Relaxed structures from a DFT study of GaCl3 adsorbed on bare β-Ga2O3(010)

They can include metastable forms and reference structures, such as a clean host or a free molecule. Learned potentials proposed many of the starting structures, and made any amorphous part.

A slab (Cl3Ga49O72), relaxed in r2SCAN+rVV10 with the first 40 atoms held:
124
Lattice="11.595 0 0 -2.9132 11.8541 0 0 0 29" pbc="T T F"
O 1.456 0.069 5.014
O 7.253 0.069 5.014
O 1.499 3.641 5.036
O 7.296 3.641 5.036
O 4.134 3.983 5
O 9.931 3.983 5
O -1.263 7.878 5.001
O 4.535 7.878 5.001
O 1.372 8.219 5.035
O 7.17 8.219 5.035
O 1.415 11.791 5.014
O 7.213 11.791 5.014
Ga 1.415 1.8 5.404
Ga 7.213 1.8 5.404
Ga -0.049 4.481 5.366
Ga 5.748 4.481 5.366
Ga 2.92 7.38 5.366
Ga 8.718 7.38 5.366
Ga 1.456 10.06 5.404
Ga 7.253 10.06 5.404
Ga 4.34 0.983 6.488
Ga 10.137 0.983 6.488
Ga 3.006 4.064 6.47
Ga 8.803 4.064 6.47
Ga -0.135 7.796 6.471
Ga 5.663 7.796 6.471
Ga -1.469 10.877 6.488
Ga 4.329 10.877 6.488
O 0.099 5.854 6.574
O 5.896 5.854 6.574
O 2.772 6.006 6.574
O 8.57 6.006 6.574
O 0.068 2.008 6.723
O 5.866 2.008 6.723
O 2.818 2.07 6.684
O 8.616 2.07 6.684
O 0.053 9.79 6.684
O 5.85 9.79 6.684
O 2.803 9.852 6.723
O 8.6 9.852 6.723
O 7.285 0.012 8.082
O 10.091 0.012 8.092
O 1.56 3.887 8.142
O 7.358 3.897 8.123
O 4.166 4.088 8.087
O 9.98 4.086 8.063
O -1.316 7.778 8.06
O 4.494 7.772 8.078
O 1.313 7.96 8.127
O 7.105 7.974 8.137
O -1.421 11.846 8.093
O 1.384 11.848 8.079
Ga 1.335 1.909 8.244
Ga 7.126 1.921 8.242
Ga 0.01 4.922 8.195
Ga 5.793 4.921 8.187
Ga 2.873 6.924 8.206
Ga 8.656 6.936 8.196
Ga 1.549 9.938 8.243
Ga 7.334 9.952 8.243
Ga -0.136 7.813 9.548
Ga 4.319 1.034 9.569
Ga 10.119 1.046 9.589
O 2.764 2.059 9.64
Ga 2.988 4.019 9.608
Ga 8.803 4.047 9.556
Ga 5.677 7.842 9.586
O 5.904 9.806 9.645
Ga -1.449 10.803 9.585
Ga 4.352 10.836 9.579
O 0.15 1.885 9.735
O 5.916 1.926 9.715
O 8.565 2.09 9.655
O 0.044 5.916 9.721
O 2.842 5.934 9.743
O 5.821 5.923 9.711
O 8.616 5.95 9.726
O 0.109 9.763 9.658
O 2.756 9.945 9.716
O 8.52 9.964 9.732
O 4.235 0.015 11.124
O 7.286 3.876 11.135
O 10.039 3.945 11.096
O -1.369 7.906 11.093
O 4.434 7.951 11.111
O 4.437 11.852 11.142
O 10.042 0.122 11.202
O 1.522 3.87 11.191
O 4.21 3.909 11.162
O 1.411 7.991 11.157
O 7.124 7.997 11.19
O -1.377 11.723 11.197
Ga 1.312 1.797 11.324
Ga 7.088 1.9 11.31
Ga -0.013 4.937 11.326
Ga 5.744 4.908 11.254
Ga 2.928 6.918 11.322
Ga 8.661 6.934 11.332
Ga 1.586 9.969 11.307
Ga 7.355 10.043 11.328
Ga 4.379 1.291 12.42
Ga 10.15 1.483 12.428
Ga 8.69 4.146 12.423
Ga -0.02 7.719 12.408
Ga -1.485 10.375 12.432
Ga 4.29 10.581 12.443
Ga 2.846 3.973 12.546
Ga 5.711 7.895 12.5
O 2.787 2.052 12.593
O 5.875 9.787 12.631
O 5.776 6.016 12.725
O 5.963 1.88 12.787
O 0.171 1.966 12.785
O 8.596 2.307 12.764
O 3.105 5.838 12.801
O 8.675 5.878 12.801
O 0.131 5.991 12.791
O 0.068 9.552 12.77
O 8.496 9.88 12.786
O 2.679 10.072 12.804
Ga 4.571 5.729 14.185
Cl 4.509 7.97 14.592
Cl 3.117 3.969 14.841
Cl 6.063 5.085 15.636

A slab (Cl3Ga49O72), relaxed in r2SCAN+rVV10 with the first 40 atoms held:
124
Lattice="11.595 0 0 -2.9132 11.8541 0 0 0 29" pbc="T T F"
O 1.456 0.069 5.014
O 7.253 0.069 5.014
O 1.499 3.641 5.036
O 7.296 3.641 5.036
O 4.134 3.983 5
O 9.931 3.983 5
O -1.263 7.878 5.001
O 4.535 7.878 5.001
O 1.372 8.219 5.035
O 7.17 8.219 5.035
O 1.415 11.791 5.014
O 7.213 11.791 5.014
Ga 1.415 1.8 5.404
Ga 7.213 1.8 5.404
Ga -0.049 4.481 5.366
Ga 5.748 4.481 5.366
Ga 2.92 7.38 5.366
Ga 8.718 7.38 5.366
Ga 1.456 10.06 5.404
Ga 7.253 10.06 5.404
Ga 4.34 0.983 6.488
Ga 10.137 0.983 6.488
Ga 3.006 4.064 6.47
Ga 8.803 4.064 6.47
Ga -0.135 7.796 6.471
Ga 5.663 7.796 6.471
Ga -1.469 10.877 6.488
Ga 4.329 10.877 6.488
O 0.099 5.854 6.574
O 5.896 5.854 6.574
O 2.772 6.006 6.574
O 8.57 6.006 6.574
O 0.068 2.008 6.723
O 5.866 2.008 6.723
O 2.818 2.07 6.684
O 8.616 2.07 6.684
O 0.053 9.79 6.684
O 5.85 9.79 6.684
O 2.803 9.852 6.723
O 8.6 9.852 6.723
O 9.988 4.07 8.041
O 4.277 0.032 8.109
O 10.089 0.019 8.113
O 1.578 3.87 8.136
O 7.364 3.87 8.119
O 4.2 4.054 8.064
O -1.293 7.785 8.051
O 4.49 7.777 8.065
O 1.342 7.995 8.132
O 7.112 7.978 8.114
O -1.425 11.847 8.107
O 4.372 11.851 8.093
Ga 1.331 1.894 8.188
Ga 0.012 4.906 8.184
Ga 5.821 4.919 8.192
Ga 2.875 6.926 8.202
Ga 8.675 6.952 8.187
Ga 7.336 9.965 8.246
Ga 7.118 1.901 8.251
Ga 1.548 9.973 8.258
Ga 8.816 4.028 9.539
Ga -0.096 7.842 9.535
Ga 5.696 7.833 9.547
Ga 4.335 1.005 9.648
O 0.069 1.919 9.636
Ga 3.034 4.018 9.553
O 5.908 9.803 9.645
Ga -1.444 10.823 9.633
Ga 4.369 10.851 9.618
Ga 10.077 0.978 9.676
O 8.56 2.047 9.669
O 2.745 2.056 9.694
O 0.126 5.929 9.674
O 2.874 5.913 9.727
O 5.817 5.906 9.717
O 8.629 5.929 9.681
O 0.115 9.822 9.659
O 8.54 9.975 9.719
O 5.95 1.858 9.76
O 2.709 10.089 9.772
O 10.118 3.983 11.009
O -1.343 7.857 11.016
Ga 1.207 1.879 11.083
O 4.269 3.858 11.135
O 7.358 3.871 11.088
O 1.399 8.024 11.081
O 4.447 7.964 11.061
O 7.19 7.969 11.09
O 1.53 3.822 11.211
O -1.371 11.848 11.216
O 4.518 11.788 11.238
O 10.148 0.048 11.291
O 4.194 0.172 11.324
Ga 7.21 1.877 11.335
Ga 5.83 4.914 11.31
Ga 0.02 5.005 11.288
Ga 8.714 6.885 11.297
Ga 2.914 6.973 11.289
Ga 7.464 9.947 11.356
Ga 1.58 10.021 11.386
Ga 8.804 4.107 12.359
Ga 2.959 4.257 12.424
Ga 5.794 7.707 12.378
Ga -0.03 7.758 12.355
Ga 4.438 1.555 12.495
Ga 4.393 10.42 12.464
O 8.738 2.287 12.64
Ga -1.401 10.617 12.631
O 0.101 9.584 12.67
O 8.664 9.783 12.724
Ga 10.119 1.104 12.822
O 0.251 1.892 12.75
O 6.067 2.028 12.802
O 8.708 5.834 12.767
O 0.065 6.027 12.771
O 2.906 5.973 12.79
O 5.797 5.976 12.768
O 5.925 9.536 12.753
O 2.763 9.952 12.808
O 2.982 2.509 13.177
Ga 1.431 1.979 14.149
Cl -0.794 11.76 14.625
Cl 9.975 0.17 14.745
Cl 1.048 3.303 15.731
